Relaxed surfaces of PtGe (Pnma)

Miller indices refer to the conventional cell with roughly a = 5.8 Å, b = 3.7 Å, c = 6.1 Å. A slab's termination, or an adsorbate's site, needn't be the most stable one. Unless it was free, the lattice is the bulk crystal's, which may come from another functional.

A (011) slab with H added as an adsorbate (Ge12HPt12), relaxed in r2SCAN with the first 14 atoms held:
25
Lattice="5.7771 0 0 0 7.162 0 0 0 22.7098" pbc="T T F"
Ge 3.964 0.829 5.853
Ge 4.701 4.41 5.853
Pt 5.735 2.269 6.943
Pt 2.93 5.85 6.943
Pt 2.956 2.971 7.088
Pt 5.71 6.552 7.088
Ge 1.831 0.832 7.748
Ge 1.058 4.413 7.748
Ge 4.624 2.612 9.101
Ge 4.042 6.193 9.101
Pt 5.708 0.568 10.149
Pt 2.819 1.088 10.061
Pt 2.958 4.149 10.149
Pt 0.069 4.669 10.061
Ge 1.147 2.62 11.089
Ge 1.74 6.217 11.088
Ge 3.984 4.415 12.436
Ge 4.761 0.827 12.469
Pt 2.849 2.273 13.116
Pt 0.083 5.862 13.145
Pt 0.044 2.951 13.271
Pt 2.865 6.572 13.253
Ge 1.843 4.404 14.201
Ge 1.116 0.846 14.398
H 2.106 4.406 15.711

A (011) slab with H added as an adsorbate (Ge12HPt12), relaxed in r2SCAN with the first 14 atoms held:
25
Lattice="5.7771 0 0 0 7.162 0 0 0 22.7098" pbc="T T F"
Ge 3.964 0.829 5.853
Ge 4.701 4.41 5.853
Pt 5.735 2.269 6.943
Pt 2.93 5.85 6.943
Pt 2.956 2.971 7.088
Pt 5.71 6.552 7.088
Ge 1.831 0.832 7.748
Ge 1.058 4.413 7.748
Ge 4.624 2.612 9.101
Ge 4.042 6.193 9.101
Pt 5.708 0.568 10.149
Pt 2.819 1.088 10.061
Pt 2.958 4.149 10.149
Pt 0.069 4.669 10.061
Ge 1.742 6.212 11.103
Ge 1.152 2.627 11.163
Ge 4.016 4.432 12.422
Ge 4.765 0.866 12.463
Pt 2.85 2.294 13.069
Pt 0.12 5.9 13.119
Pt 2.905 6.558 13.237
Pt 0.056 3.024 13.457
Ge 1.146 0.825 14.35
Ge 1.934 4.414 14.392
H 5.192 3.255 14.904

A (011) slab with CO added as an adsorbate (CGe12OPt12), relaxed in r2SCAN with the first 14 atoms held:
26
Lattice="5.7771 0 0 0 7.162 0 0 0 22.7098" pbc="T T F"
Ge 3.964 0.829 5.853
Ge 4.701 4.41 5.853
Pt 5.735 2.269 6.943
Pt 2.93 5.85 6.943
Pt 2.956 2.971 7.088
Pt 5.71 6.552 7.088
Ge 1.831 0.832 7.748
Ge 1.058 4.413 7.748
Ge 4.624 2.612 9.101
Ge 4.042 6.193 9.101
Pt 5.708 0.568 10.149
Pt 2.819 1.088 10.061
Pt 2.958 4.149 10.149
Pt 0.069 4.669 10.061
Ge 1.764 6.211 11.085
Ge 1.137 2.63 11.207
Ge 4.104 4.398 12.356
Ge 4.85 0.848 12.473
Pt 2.891 2.254 13.047
Pt 0.204 5.864 13.096
Pt 3.011 6.537 13.197
Pt 0.125 2.971 13.552
Ge 2.109 4.425 14.345
Ge 1.303 0.684 14.436
C 5.231 3.057 15.36
O 4.874 3.071 16.442

A (011) slab with CO added as an adsorbate (CGe12OPt12), relaxed in r2SCAN with the first 14 atoms held:
26
Lattice="5.7771 0 0 0 7.162 0 0 0 22.7098" pbc="T T F"
Ge 3.964 0.829 5.853
Ge 4.701 4.41 5.853
Pt 5.735 2.269 6.943
Pt 2.93 5.85 6.943
Pt 2.956 2.971 7.088
Pt 5.71 6.552 7.088
Ge 1.831 0.832 7.748
Ge 1.058 4.413 7.748
Ge 4.624 2.612 9.101
Ge 4.042 6.193 9.101
Pt 5.708 0.568 10.149
Pt 2.819 1.088 10.061
Pt 2.958 4.149 10.149
Pt 0.069 4.669 10.061
Ge 1.156 2.633 11.122
Ge 1.73 6.223 11.195
Ge 4.703 0.817 12.402
Ge 3.926 4.355 12.413
Pt 2.802 2.238 13.116
Pt 5.772 2.945 13.269
Pt 5.707 5.847 13.431
Pt 2.839 6.496 13.47
Ge 1.089 0.894 14.469
Ge 1.745 4.282 14.468
C 4.247 6.24 14.961
O 4.381 6.198 16.113
